Relaxed point defects in CdInBr3 (Pnma)

Each is one defect in a periodic cell, named by the atoms that it adds and removes. Nearby atoms may have rearranged, and its site needn't be the most stable one. Unless it was free, the lattice is the bulk crystal's, which may come from another functional.

Na in place of one Cd atom (Br36Cd11In12Na, charge -1), relaxed in r2SCAN+rVV10:
60
Lattice="9.4188 -4.0861 0 0 12.2582 0 0 4.0861 15.3033" pbc="T T T"
Br 6.268 5.149 0.049
Br 6.213 1.033 0.083
Br 6.285 9.143 0.1
Na 1.541 1.029 0.849
Cd 1.512 5.082 0.872
Cd 1.541 9.209 0.865
Br 9.132 -0.949 1.638
Br 9.161 3.066 1.619
Br 9.169 7.076 1.636
In 5.028 -0.975 2.604
In 5.025 3.048 2.561
In 5.204 7.136 2.635
Br 2.776 1.028 3.346
Br 2.724 5.134 3.284
Br 2.739 9.158 3.287
Br 7.409 1.032 4.411
Br 7.419 5.109 4.413
Br 7.472 9.186 4.407
In 0.475 3.07 4.921
In 0.546 11.267 4.871
In 0.351 7.165 5.017
Br 4.476 3.084 6.039
Br 4.491 7.169 6.027
Br 4.493 11.21 6.036
Cd 6.245 1.022 6.817
Cd 6.253 5.115 6.823
Cd 6.306 9.193 6.822
Br 1.528 5.121 7.514
Br 1.524 9.176 7.529
Br 1.525 13.269 7.498
Br 7.873 -1.005 7.802
Br 7.857 3.069 7.774
Br 7.871 7.133 7.807
Cd 3.103 3.063 8.487
Cd 3.143 7.139 8.497
Cd 3.128 11.229 8.488
Br 4.902 1.02 9.286
Br 4.908 5.089 9.295
Br 4.925 9.196 9.285
In 8.988 5.075 10.297
In 8.914 9.181 10.288
In 8.92 1.044 10.417
Br 1.917 3.052 10.892
Br 2.011 7.181 10.928
Br 1.914 11.221 10.875
Br 6.615 7.148 12.039
Br 6.777 11.232 11.991
Br 6.601 3.071 12.088
In 4.248 9.222 12.715
In 4.15 5.104 12.76
In 4.287 13.242 12.762
Br 0.221 5.143 13.595
Br 0.204 9.215 13.644
Br 0.249 13.24 13.635
Cd 7.839 7.156 14.429
Cd 7.963 11.25 14.42
Cd 7.878 3.054 14.466
Br 3.202 2.979 15.162
Br 3.186 7.246 15.152
Br 3.149 11.225 15.245

Na in place of one Cd atom (Br36Cd11In12Na, charge +1), loosely relaxed in r2SCAN+rVV10:
60
Lattice="9.4188 -4.0861 0 0 12.2582 0 0 4.0861 15.3033" pbc="T T T"
Br 6.364 9.144 0.083
Br 6.193 1.194 0.544
Br 6.198 4.9 0.656
Cd 1.48 5.22 0.825
Na 1.485 0.902 0.944
Cd 1.645 9.213 0.898
Br 9.185 -0.892 1.619
In 4.601 3.042 1.643
Br 9.081 6.99 1.643
Br 9.251 3.08 1.709
In 5.29 -1.218 2.664
In 5.391 7.352 2.795
Br 3.206 4.883 3.023
Br 3.379 1.282 3.152
Br 2.689 9.17 3.364
Br 7.342 1.036 4.385
Br 7.486 5.1 4.411
Br 7.554 9.227 4.443
In 0.427 11.191 4.994
In 0.301 3.185 5.101
In 0.318 7.121 5.083
Br 4.451 7.156 6.018
Br 4.433 11.228 6.012
Br 4.432 3.118 6.086
Cd 6.183 1.051 6.802
Cd 6.233 5.109 6.808
Cd 6.226 9.209 6.804
Br 1.497 9.19 7.522
Br 1.497 13.292 7.512
Br 1.501 5.114 7.621
Br 7.862 -0.999 7.73
Br 7.859 7.158 7.723
Br 7.859 3.071 7.768
Cd 3.135 3.05 8.532
Cd 3.118 7.155 8.517
Cd 3.099 11.257 8.488
Br 4.931 0.994 9.314
Br 4.927 5.133 9.336
Br 4.917 9.205 9.287
In 8.892 1.02 10.288
In 8.885 5.127 10.26
In 8.889 9.158 10.255
Br 1.883 3 10.908
Br 1.936 7.197 10.94
Br 1.871 11.25 10.881
Br 6.718 11.156 12.142
Br 6.642 3.138 12.187
Br 6.454 7.168 12.252
In 4.101 9.35 12.422
In 4.027 4.981 12.482
In 4.272 13.277 12.729
Br 0.379 5.093 13.528
Br 0.128 9.239 13.651
Br 0.199 13.209 13.71
Cd 8.064 2.921 14.418
Cd 8.097 11.318 14.401
Cd 7.842 7.171 14.516
Br 2.988 7.197 14.859
Br 3.278 2.969 15.205
Br 3.206 11.222 15.2

Na in place of one Cd atom (Br36Cd11In12Na, atomic moments summing to 0.7 μB), loosely relaxed in r2SCAN+rVV10:
60
Lattice="9.4188 -4.0861 0 0 12.2582 0 0 4.0861 15.3033" pbc="T T T"
Br 6.325 9.141 0.094
Br 6.223 5.065 0.247
Br 6.195 1.089 0.255
Cd 1.519 5.146 0.848
Na 1.554 0.978 0.87
Cd 1.59 9.208 0.891
Br 9.2 -0.934 1.642
Br 9.211 3.061 1.656
Br 9.18 7.072 1.655
In 4.781 3.042 2.046
In 5.183 -1.112 2.602
In 5.304 7.258 2.69
Br 3.026 4.992 3.128
Br 3.158 1.164 3.183
Br 2.707 9.156 3.336
Br 7.338 1.059 4.376
Br 7.453 5.088 4.396
Br 7.494 9.207 4.427
In 0.423 11.212 4.925
In 0.311 3.155 5.044
In 0.341 7.129 5.055
Br 4.467 7.155 6.03
Br 4.456 11.217 6.032
Br 4.449 3.111 6.061
Cd 6.188 1.044 6.803
Cd 6.232 5.108 6.812
Cd 6.244 9.199 6.822
Br 1.505 9.177 7.516
Br 1.505 13.289 7.51
Br 1.507 5.119 7.573
Br 7.856 -0.999 7.75
Br 7.854 3.069 7.758
Br 7.861 7.147 7.751
Cd 3.124 3.062 8.511
Cd 3.129 7.144 8.513
Cd 3.106 11.246 8.483
Br 4.912 1.006 9.306
Br 4.915 5.114 9.326
Br 4.909 9.2 9.297
In 8.927 5.094 10.285
In 8.911 9.172 10.284
In 8.899 1.032 10.417
Br 1.911 3.033 10.908
Br 1.978 7.188 10.939
Br 1.899 11.227 10.876
Br 6.548 7.157 12.126
Br 6.756 11.193 12.074
Br 6.628 3.103 12.159
In 4.09 5.045 12.64
In 4.19 9.284 12.583
In 4.278 13.262 12.762
Br 0.264 5.111 13.603
Br 0.174 9.227 13.656
Br 0.226 13.229 13.679
Cd 7.954 3.02 14.486
Cd 7.833 7.164 14.463
Cd 7.99 11.237 14.455
Br 3.176 7.22 15.081
Br 3.234 2.962 15.179
Br 3.177 11.23 15.221
